Relaxed surfaces of Ba3O10TaKSn2 (P4/mmm)

Miller indices refer to the conventional cell with roughly a = 4.1 Å, c = 30.0 Å. A slab's termination, or an adsorbate's site, needn't be the most stable one. Unless it was free, the lattice is the bulk crystal's, which may come from another functional.

A (001) slab (6 Ba, 2 K, 20 O, 4 Sn and 2 Ta atoms), relaxed in r2SCAN with the first 20 atoms held:
34
Lattice="4.0909 0 0 0 4.0909 0 0 0 43.2922" pbc="T T F"
O 2.045 0 14.022
O 0 2.045 14.022
Ta 0 0 14.173
O 0 0 16.011
K 2.045 2.045 16.178
O 2.045 2.045 18.771
Ba 0 0 18.881
Sn 2.045 2.045 20.83
O 2.045 0 20.852
O 0 2.045 20.852
Ba 0 0 22.939
O 2.045 2.045 22.923
O 2.045 0 25.005
O 0 2.045 25.005
Sn 2.045 2.045 25.002
Ba 0 0 27.082
O 2.045 2.045 27.082
O 2.045 0 29.159
O 0 2.045 29.159
Sn 2.045 2.045 29.162
K 2.045 2.045 7.901
O 0 0 8.068
Ta 0 0 9.897
O 2.045 0 10.049
O 0 2.045 10.049
O 0 0 12.042
Ba 2.045 2.045 12.044
Ba 0 0 31.223
O 2.045 2.045 31.241
O 2.045 0 33.313
O 0 2.045 33.313
Sn 2.045 2.045 33.338
Ba 0 0 35.274
O 2.045 2.045 35.386

A (100) slab (18 Ba, 6 K, 60 O, 12 Sn and 6 Ta atoms), relaxed in r2SCAN with the first 34 atoms held:
102
Lattice="4.0909 0 0 0 30.0854 0 0 0 26.0273" pbc="T T F"
O 0 0 11.991
O 2.045 1.983 11.991
Ta 0 2.134 11.991
O 0 3.972 11.991
Ba 0 6.841 11.991
O 2.045 8.813 11.991
Ba 0 10.9 11.991
O 2.045 12.966 11.991
Ba 0 15.043 11.991
O 2.045 17.12 11.991
Ba 0 19.186 11.991
O 2.045 21.273 11.991
Ba 0 23.244 11.991
O 0 26.114 11.991
Ta 0 27.951 11.991
O 2.045 28.103 11.991
Ba 2.045 0 14.036
O 0 1.983 14.036
K 2.045 4.139 14.036
O 2.045 6.732 14.036
O 0 8.813 14.036
Sn 2.045 8.791 14.036
O 2.045 10.884 14.036
O 0 12.966 14.036
Sn 2.045 12.963 14.036
O 2.045 15.043 14.036
O 0 17.12 14.036
Sn 2.045 17.123 14.036
O 2.045 19.201 14.036
O 0 21.273 14.036
Sn 2.045 21.294 14.036
O 2.045 23.353 14.036
K 2.045 25.946 14.036
O 0 28.103 14.036
O 0 0 7.664
O 0 3.795 7.669
O 0 26.29 7.669
O 2.045 8.734 7.819
O 2.045 21.352 7.819
O 2.045 12.954 7.863
O 2.045 17.132 7.863
O 2.045 1.893 8.009
Ta 0 2.01 8.04
Ba 0 6.908 7.987
Ba 0 10.954 7.978
Ba 0 15.043 7.986
Ba 0 19.132 7.978
Ba 0 23.178 7.987
Ta 0 28.075 8.04
O 2.045 28.192 8.009
O 2.045 6.699 9.833
O 2.045 23.386 9.833
O 0 1.957 9.925
K 2.045 4.106 9.901
O 0 8.806 9.887
Sn 2.045 8.785 9.901
O 2.045 10.867 9.862
O 0 12.956 9.904
Sn 2.045 12.964 9.916
O 2.045 15.043 9.891
O 0 17.129 9.904
Sn 2.045 17.122 9.916
O 2.045 19.219 9.862
O 0 21.28 9.887
Sn 2.045 21.3 9.901
K 2.045 25.979 9.901
O 0 28.128 9.925
Ba 2.045 0 10.02
O 0 0 16.021
O 2.045 1.977 16.059
O 0 4.016 16.132
O 2.045 8.919 16.076
O 2.045 12.99 16.093
O 2.045 17.095 16.093
O 2.045 21.167 16.076
O 0 26.07 16.132
O 2.045 28.109 16.059
Ta 0 2.15 16.182
Ba 0 6.857 16.221
Ba 0 10.909 16.174
Ba 0 15.043 16.177
Ba 0 19.176 16.174
Ba 0 23.229 16.221
Ta 0 27.936 16.182
Ba 2.045 0 18.014
O 0 1.898 18.042
O 2.045 6.862 18.021
O 2.045 23.223 18.021
O 0 28.187 18.042
K 2.045 4.245 18.147
Sn 2.045 8.861 18.121
Sn 2.045 12.98 18.129
O 2.045 15.043 18.144
Sn 2.045 17.105 18.129
Sn 2.045 21.225 18.121
K 2.045 25.84 18.147
O 0 8.909 18.157
O 2.045 10.941 18.151
O 0 13 18.158
O 0 17.086 18.158
O 2.045 19.144 18.151
O 0 21.176 18.157

A (201) slab (30 Ba, 10 K, 100 O, 20 Sn and 10 Ta atoms), relaxed in r2SCAN with the first 72 atoms held:
170
Lattice="4.0909 0 0 0 60.3098 0 0 0 27.8572" pbc="T T F"
Ba 0 22.913 11.787
O 2.045 53.177 11.794
O 0 25.776 11.981
K 2.045 55.764 11.97
Ta 0 27.609 12.106
O 2.045 27.76 12.116
O 0 57.915 12.116
O 0 29.739 12.251
Ba 2.045 59.894 12.251
O 0 1.562 12.385
O 2.045 31.717 12.385
Ta 0 31.868 12.396
K 2.045 3.713 12.532
O 0 33.701 12.52
O 2.045 6.301 12.708
Ba 0 36.564 12.715
O 0 8.376 12.849
Sn 2.045 8.355 12.847
O 2.045 38.531 12.849
O 2.045 10.443 12.989
Ba 0 40.613 12.99
O 0 12.519 13.13
Sn 2.045 12.517 13.13
O 2.045 42.674 13.13
O 2.045 14.592 13.271
Ba 0 44.747 13.271
O 0 16.664 13.412
Sn 2.045 16.667 13.412
O 2.045 46.819 13.412
O 2.045 18.741 13.553
Ba 0 48.88 13.552
O 0 20.808 13.694
Sn 2.045 20.829 13.695
O 2.045 50.962 13.694
O 2.045 22.883 13.835
Ba 0 52.929 13.828
K 2.045 25.47 14.011
O 0 55.792 14.022
Ta 0 57.626 14.147
O 0 27.622 14.157
O 2.045 57.777 14.157
Ba 2.045 29.6 14.292
O 0 59.755 14.292
O 2.045 1.423 14.426
Ta 0 1.574 14.436
O 0 31.578 14.426
O 0 3.408 14.561
K 2.045 33.729 14.572
O 2.045 36.317 14.748
Ba 0 6.271 14.756
O 2.045 8.237 14.889
O 0 38.392 14.889
Sn 2.045 38.371 14.888
Ba 0 10.32 15.031
O 2.045 40.459 15.03
O 2.045 12.381 15.171
O 0 42.536 15.171
Sn 2.045 42.533 15.171
Ba 0 14.453 15.312
O 2.045 44.608 15.312
O 2.045 16.525 15.453
O 0 46.68 15.453
Sn 2.045 46.683 15.453
Ba 0 18.586 15.593
O 2.045 48.757 15.594
O 2.045 20.669 15.735
O 0 50.824 15.735
Sn 2.045 50.845 15.736
Ba 0 22.635 15.868
O 2.045 52.899 15.876
O 0 25.498 16.063
K 2.045 55.487 16.052
K 2.045 25.846 6.645
O 0 27.038 6.811
O 0 30.232 7.784
Ta 0 28.349 8.096
O 2.045 28.295 8.154
O 0 33.969 8.293
O 2.045 32.022 8.415
Ta 0 32.163 8.479
Ba 0 36.922 8.728
O 2.045 38.747 8.683
Ba 0 40.948 8.991
O 2.045 42.943 9.01
Ba 0 45.024 9.275
O 2.045 47.108 9.292
Ba 0 49.104 9.549
O 2.045 51.364 9.554
O 0 56.193 9.81
Ba 0 53.147 9.87
O 0 28.047 10.001
O 0 60.036 10.098
Ta 0 57.973 10.243
O 2.045 58.097 10.155
O 0 3.576 10.332
O 0 31.87 10.325
O 2.045 1.641 10.415
Ba 2.045 29.859 10.38
Ta 0 1.757 10.522
K 2.045 34.027 10.535
O 2.045 36.583 10.564
Ba 0 6.599 10.836
O 2.045 8.436 10.768
O 0 38.678 10.754
Sn 2.045 38.656 10.765
O 2.045 40.731 10.868
O 0 42.81 11.047
Ba 0 10.642 11.081
O 2.045 12.637 11.082
Sn 2.045 42.817 11.06
O 2.045 44.889 11.177
O 0 46.966 11.329
Sn 2.045 46.96 11.341
Ba 0 14.732 11.36
O 2.045 16.817 11.365
O 2.045 49.05 11.422
O 2.045 21.054 11.583
O 0 51.08 11.589
Sn 2.045 51.12 11.625
Ba 0 18.827 11.654
O 0 57.703 16.039
O 2.045 27.529 16.18
Ba 2.045 59.639 16.22
O 0 1.22 16.295
Ta 0 27.345 16.275
O 0 29.488 16.268
O 2.045 31.447 16.448
K 2.045 3.516 16.617
O 2.045 6.11 16.638
Ta 0 31.607 16.582
O 0 33.474 16.644
Sn 2.045 8.097 16.912
O 0 8.162 16.912
Ba 0 36.279 16.929
O 2.045 38.349 16.93
O 2.045 10.195 17.018
Sn 2.045 12.243 17.193
O 0 12.256 17.202
Ba 0 40.319 17.159
O 2.045 42.4 17.221
O 2.045 14.312 17.297
Ba 0 44.427 17.436
O 0 16.348 17.48
Sn 2.045 16.385 17.476
O 2.045 46.482 17.499
O 2.045 18.425 17.58
O 0 20.435 17.746
Ba 0 48.527 17.701
Sn 2.045 20.526 17.76
O 2.045 22.522 17.779
O 2.045 50.506 17.77
K 2.045 25.101 18.077
O 0 27.452 18.154
Ba 2.045 29.336 18.269
Ba 0 52.468 18.274
O 0 31.237 18.421
K 2.045 33.547 18.687
O 2.045 36.154 18.725
Sn 2.045 38.138 18.964
O 0 38.185 19.003
O 2.045 40.204 19.141
Sn 2.045 42.23 19.253
O 0 42.25 19.277
O 2.045 44.271 19.416
O 0 46.292 19.544
Sn 2.045 46.307 19.532
O 2.045 48.31 19.732
O 0 50.296 19.838
Sn 2.045 50.336 19.841
O 2.045 52.307 19.87

A (101) slab (18 Ba, 6 K, 60 O, 12 Sn and 6 Ta atoms), relaxed in r2SCAN with the first 44 atoms held:
102
Lattice="4.0909 0 0 0 30.3623 0 0 0 29.0563" pbc="T T F"
O 0 12.021 12.234
Sn 2.045 12.018 12.234
Ta 0 27.145 12.226
O 2.045 27.295 12.247
O 2.045 14.079 12.514
O 0 29.26 12.514
O 2.045 0.862 12.781
Ta 0 1.012 12.801
O 0 16.137 12.794
Sn 2.045 16.14 12.794
O 0 2.833 13.049
O 2.045 18.199 13.074
Ba 0 5.677 13.436
O 0 20.252 13.353
Sn 2.045 20.273 13.356
O 2.045 22.313 13.634
O 2.045 7.63 13.701
Ba 0 9.698 13.983
K 2.045 24.883 13.983
O 2.045 11.745 14.261
O 0 27.02 14.274
Ba 0 13.803 14.541
Ba 2.045 28.984 14.541
O 0 0.587 14.808
O 2.045 15.861 14.821
K 2.045 2.723 15.098
Ba 0 17.908 15.099
O 2.045 5.293 15.448
O 2.045 19.976 15.38
Ba 0 21.93 15.646
Sn 2.045 7.333 15.725
O 0 7.354 15.728
O 2.045 9.407 16.007
O 0 24.773 16.032
O 0 11.469 16.288
Sn 2.045 11.466 16.287
Ta 0 26.594 16.28
O 2.045 26.744 16.3
O 2.045 13.528 16.568
O 0 28.709 16.568
O 2.045 0.311 16.835
O 0 15.586 16.847
Sn 2.045 15.589 16.848
Ta 0 0.461 16.855
O 2.045 10.882 7.832
O 0 12.841 8.162
Sn 2.045 12.801 8.178
O 2.045 14.803 8.403
O 0 16.782 8.725
Sn 2.045 16.785 8.759
O 2.045 18.796 8.97
O 0 20.791 9.249
Sn 2.045 20.825 9.321
Ba 0 6.472 9.521
Ba 0 10.36 9.508
O 2.045 8.029 9.586
O 2.045 22.781 9.702
K 2.045 25.437 9.972
O 2.045 12.423 10.216
O 0 27.598 10.375
Ba 0 14.412 10.462
Ba 2.045 29.488 10.618
O 2.045 16.454 10.762
O 0 1.083 10.884
Ba 0 18.504 11.003
K 2.045 3.083 11.188
O 2.045 5.808 11.336
O 2.045 20.446 11.32
Ba 0 22.534 11.518
Sn 2.045 7.943 11.637
O 0 7.849 11.681
O 2.045 9.962 11.935
O 0 25.28 12.024
O 0 2.276 17.05
O 2.045 17.66 17.187
Ba 0 4.9 17.458
O 0 19.7 17.45
Sn 2.045 19.721 17.459
O 2.045 7.253 17.85
O 2.045 21.778 17.777
Ba 0 9.249 18.001
K 2.045 24.335 18.056
O 2.045 11.224 18.318
O 0 26.47 18.312
Ba 0 13.248 18.482
Ba 2.045 28.448 18.462
O 2.045 15.334 18.881
O 0 30.296 18.857
Ba 0 17.297 19.057
O 2.045 4.675 19.301
O 2.045 19.496 19.52
Ba 0 21.332 19.611
Sn 2.045 6.57 19.749
O 0 7.083 20.031
Ta 0 26.1 20.171
O 2.045 26.204 20.166
O 0 24.275 20.283
O 2.045 29.865 20.68
K 2.045 2.487 20.837
Ta 0 29.934 20.751
O 0 27.944 20.957
O 0 1.06 21.745

A (201) slab (30 Ba, 10 K, 100 O, 20 Sn and 10 Ta atoms), relaxed in r2SCAN with the first 73 atoms held:
170
Lattice="4.0909 0 0 0 60.3098 0 0 0 27.2996" pbc="T T F"
Ba 2.045 29.877 11.517
O 0 60.032 11.517
O 2.045 1.701 11.652
Ta 0 1.852 11.662
O 0 31.856 11.652
O 0 3.685 11.787
K 2.045 34.007 11.798
Ba 0 6.548 11.981
O 2.045 36.594 11.974
O 2.045 8.515 12.115
Sn 2.045 38.648 12.114
O 0 38.67 12.115
Ba 0 10.597 12.257
O 2.045 40.736 12.256
O 2.045 12.658 12.397
O 0 42.813 12.397
Sn 2.045 42.81 12.397
Ba 0 14.731 12.538
O 2.045 44.885 12.538
O 2.045 16.803 12.679
O 0 46.958 12.679
Sn 2.045 46.961 12.679
Ba 0 18.864 12.819
O 2.045 49.035 12.82
O 2.045 20.946 12.96
O 0 51.101 12.96
Sn 2.045 51.123 12.962
Ba 0 22.913 13.094
O 2.045 53.177 13.102
O 0 25.776 13.289
K 2.045 55.764 13.277
Ta 0 27.609 13.413
O 2.045 27.76 13.424
O 0 57.915 13.424
O 0 29.739 13.558
Ba 2.045 59.894 13.558
O 0 1.562 13.693
O 2.045 31.717 13.693
Ta 0 31.868 13.703
K 2.045 3.713 13.839
O 0 33.701 13.828
O 2.045 6.301 14.015
Ba 0 36.564 14.022
O 0 8.376 14.156
Sn 2.045 8.355 14.154
O 2.045 38.531 14.156
O 2.045 10.443 14.296
Ba 0 40.613 14.298
O 0 12.519 14.438
Sn 2.045 12.517 14.437
O 2.045 42.674 14.438
O 2.045 14.592 14.579
Ba 0 44.747 14.579
O 0 16.664 14.719
Sn 2.045 16.667 14.72
O 2.045 46.819 14.719
O 2.045 18.741 14.861
Ba 0 48.88 14.86
O 0 20.808 15.001
Sn 2.045 20.829 15.003
O 2.045 50.962 15.001
O 2.045 22.883 15.142
Ba 0 52.929 15.135
K 2.045 25.47 15.318
O 0 55.792 15.329
O 0 27.622 15.464
Ta 0 57.626 15.454
O 2.045 57.777 15.464
Ba 2.045 29.6 15.599
O 0 59.755 15.599
O 2.045 1.423 15.733
Ta 0 1.574 15.744
O 0 31.578 15.733
O 2.045 8.881 7.938
Ba 0 7.121 8.016
Ba 0 11.014 8.251
O 2.045 12.983 8.283
Ba 0 15.036 8.543
O 2.045 17.133 8.563
Ba 0 19.11 8.811
O 2.045 21.35 8.812
Ba 0 23.175 9.114
O 0 26.157 9.087
O 0 29.984 9.341
Ta 0 27.947 9.509
O 2.045 28.053 9.462
O 0 33.814 9.511
O 0 58.269 9.549
O 0 1.841 9.722
O 2.045 6.654 9.685
O 2.045 31.889 9.708
Ba 2.045 59.994 9.665
Ta 0 32.025 9.768
K 2.045 3.629 9.861
O 0 8.749 9.998
Sn 2.045 8.702 10.049
O 2.045 38.698 10.026
O 2.045 10.766 10.149
Ba 0 36.975 10.067
O 0 12.848 10.311
Sn 2.045 12.835 10.337
Ba 0 41.012 10.338
O 2.045 42.88 10.345
O 2.045 14.908 10.449
O 0 16.99 10.601
Sn 2.045 16.97 10.609
Ba 0 45.11 10.616
O 2.045 47.041 10.631
O 2.045 19.065 10.705
O 0 21.119 10.879
Sn 2.045 21.135 10.875
Ba 0 49.222 10.9
O 2.045 51.218 10.895
O 2.045 23.214 11.001
K 2.045 25.796 11.19
Ba 0 53.266 11.244
O 0 27.895 11.405
O 0 55.877 11.367
Ta 0 57.742 11.351
O 2.045 57.972 11.479
O 0 3.469 15.859
O 2.045 36.496 16.061
Ba 0 6.15 16.207
O 2.045 8.378 16.196
O 0 38.517 16.168
Sn 2.045 38.474 16.19
O 2.045 40.527 16.309
Ba 0 10.268 16.433
O 2.045 12.433 16.491
O 0 42.561 16.478
Sn 2.045 42.568 16.459
O 2.045 44.616 16.579
Ba 0 14.4 16.712
Sn 2.045 46.685 16.738
O 2.045 16.529 16.774
O 0 46.645 16.759
O 2.045 48.719 16.87
Ba 0 18.512 16.98
O 2.045 20.591 17.04
O 0 50.718 17.045
Sn 2.045 50.808 17.026
O 2.045 52.794 17.073
Ba 0 22.496 17.349
O 2.045 27.528 17.34
K 2.045 55.541 17.315
Ta 0 27.523 17.405
O 0 57.725 17.383
Ba 2.045 59.603 17.508
O 0 1.258 17.632
O 2.045 31.256 17.647
Ta 0 31.439 17.634
K 2.045 34.633 17.696
K 2.045 3.308 17.893
O 0 29.371 17.94
O 2.045 6.135 17.97
Sn 2.045 8.101 18.218
O 0 25.877 18.233
O 0 8.197 18.277
O 2.045 10.21 18.404
O 0 33.018 18.437
Sn 2.045 12.219 18.52
O 0 12.295 18.553
O 2.045 14.305 18.679
Sn 2.045 16.331 18.804
O 0 16.368 18.829
O 2.045 18.389 18.976
O 0 20.431 19.098
Sn 2.045 20.421 19.088
O 2.045 22.436 19.143
K 2.045 24.89 19.655

A (112) slab (24 Ba, 8 K, 80 O, 16 Sn and 8 Ta atoms), relaxed in r2SCAN with the first 64 atoms held:
136
Lattice="5.7854 0 0 0 30.6367 0 0 0 29.5156" pbc="T T F"
Sn 2.893 7.54 12.157
O 1.446 0.581 12.292
O 4.339 0.581 12.292
O 1.446 15.992 12.309
O 4.339 15.992 12.309
Ba 0 9.611 12.555
O 2.893 9.596 12.552
K 0 24.933 12.556
O 2.893 25.097 12.587
Sn 2.893 11.637 12.945
Ta 2.893 26.902 12.934
O 1.446 20.071 13.094
O 4.339 20.071 13.094
Ba 0 13.68 13.337
O 2.893 13.68 13.337
Ba 0 28.998 13.337
O 2.893 28.998 13.337
O 1.446 7.288 13.581
O 4.339 7.288 13.581
Ta 2.893 0.457 13.74
Sn 2.893 15.722 13.73
O 2.893 2.262 14.088
K 0 2.426 14.119
Ba 0 17.748 14.12
O 2.893 17.763 14.123
O 1.446 11.367 14.366
O 4.339 11.367 14.366
O 1.446 26.778 14.383
O 4.339 26.778 14.383
Sn 2.893 19.819 14.518
O 0 4.972 14.609
Ba 2.893 5.08 14.629
Ba 0 21.733 14.886
O 2.893 21.84 14.907
Sn 0 6.994 14.998
O 1.446 0.035 15.132
O 4.339 0.035 15.132
O 1.446 15.446 15.15
O 4.339 15.446 15.15
O 0 9.049 15.393
Ba 2.893 9.065 15.396
K 2.893 24.387 15.397
O 0 24.551 15.428
Sn 0 11.091 15.785
Ta 0 26.356 15.775
O 1.446 19.524 15.934
O 4.339 19.524 15.934
O 0 13.133 16.178
Ba 2.893 13.133 16.178
O 0 28.452 16.178
Ba 2.893 28.452 16.178
O 1.446 6.742 16.422
O 4.339 6.742 16.422
Sn 0 15.176 16.571
Ta 0 30.547 16.581
O 0 1.715 16.928
K 2.893 1.88 16.96
O 0 17.217 16.963
Ba 2.893 17.202 16.96
O 1.446 10.82 17.206
O 4.339 10.82 17.206
O 1.446 26.231 17.224
O 4.339 26.231 17.224
Sn 0 19.272 17.359
O 1.724 8.218 8.121
K 5.745 3.248 8.34
O 0 27.021 8.781
O 5.563 6.073 8.929
O 4.075 12.437 8.908
Ba 2.896 6.196 9
Sn 0.153 8.049 9.302
Ba 2.875 10.16 9.52
O 1.383 1.437 9.639
O 0.027 10.138 9.597
O 4.397 1.439 9.651
Sn 5.619 12.138 10.072
Ba 2.894 30.125 10.213
O 0.196 14.156 10.378
Ta 0 27.718 10.388
O 0.001 29.577 10.352
O 4.211 7.991 10.483
Ba 2.928 14.107 10.469
O 4.027 20.639 10.483
Ta 0.004 1.284 10.886
O 1.332 7.785 10.888
Sn 0.025 16.278 10.881
O 0.209 18.458 11.158
O 1.551 11.904 11.273
Ba 2.927 18.48 11.328
K 2.896 2.953 11.378
O 0.014 3.035 11.498
O 1.485 27.281 11.505
O 4.298 27.283 11.503
Sn 5.638 20.44 11.627
O 2.959 5.572 11.651
O 4.425 11.95 11.67
Ba 5.761 5.592 11.842
O 0.227 22.358 12.035
Ba 2.887 22.379 12.058
Ba 0.014 4.496 17.531
O 2.686 4.504 17.458
Ba 2.938 21.209 17.7
O 5.749 21.285 17.751
Sn 3.064 6.444 17.887
O 4.288 14.937 17.925
O 1.475 14.898 17.989
O 2.883 23.786 18.004
O 1.411 30.169 17.999
O 4.379 30.167 18
K 0.002 23.846 18.147
O 2.915 8.482 18.243
Ba 0.032 8.502 18.385
Sn 2.784 10.568 18.617
O 1.573 19.1 18.616
Ta 2.891 25.522 18.636
O 3.073 12.531 18.992
O 4.483 18.956 18.968
O 4.626 6.184 19.069
Ta 2.894 29.732 19.123
O 2.893 27.875 19.162
Ba 0.001 27.309 19.33
Ba 0.096 12.598 19.445
Sn 2.971 14.632 19.481
O 2.996 16.78 19.816
O 1.349 10.251 19.915
O 1.511 25.369 19.879
O 4.284 25.369 19.867
Ba 0.071 16.53 20.131
Sn 2.769 18.763 20.182
Ba 0.029 20.606 20.507
O 3.125 20.749 20.591
O 1.464 14.385 20.733
O 4.505 14.402 20.727
O 2.893 30.432 20.726
K 2.949 23.517 21.186
O 1.192 18.625 21.38
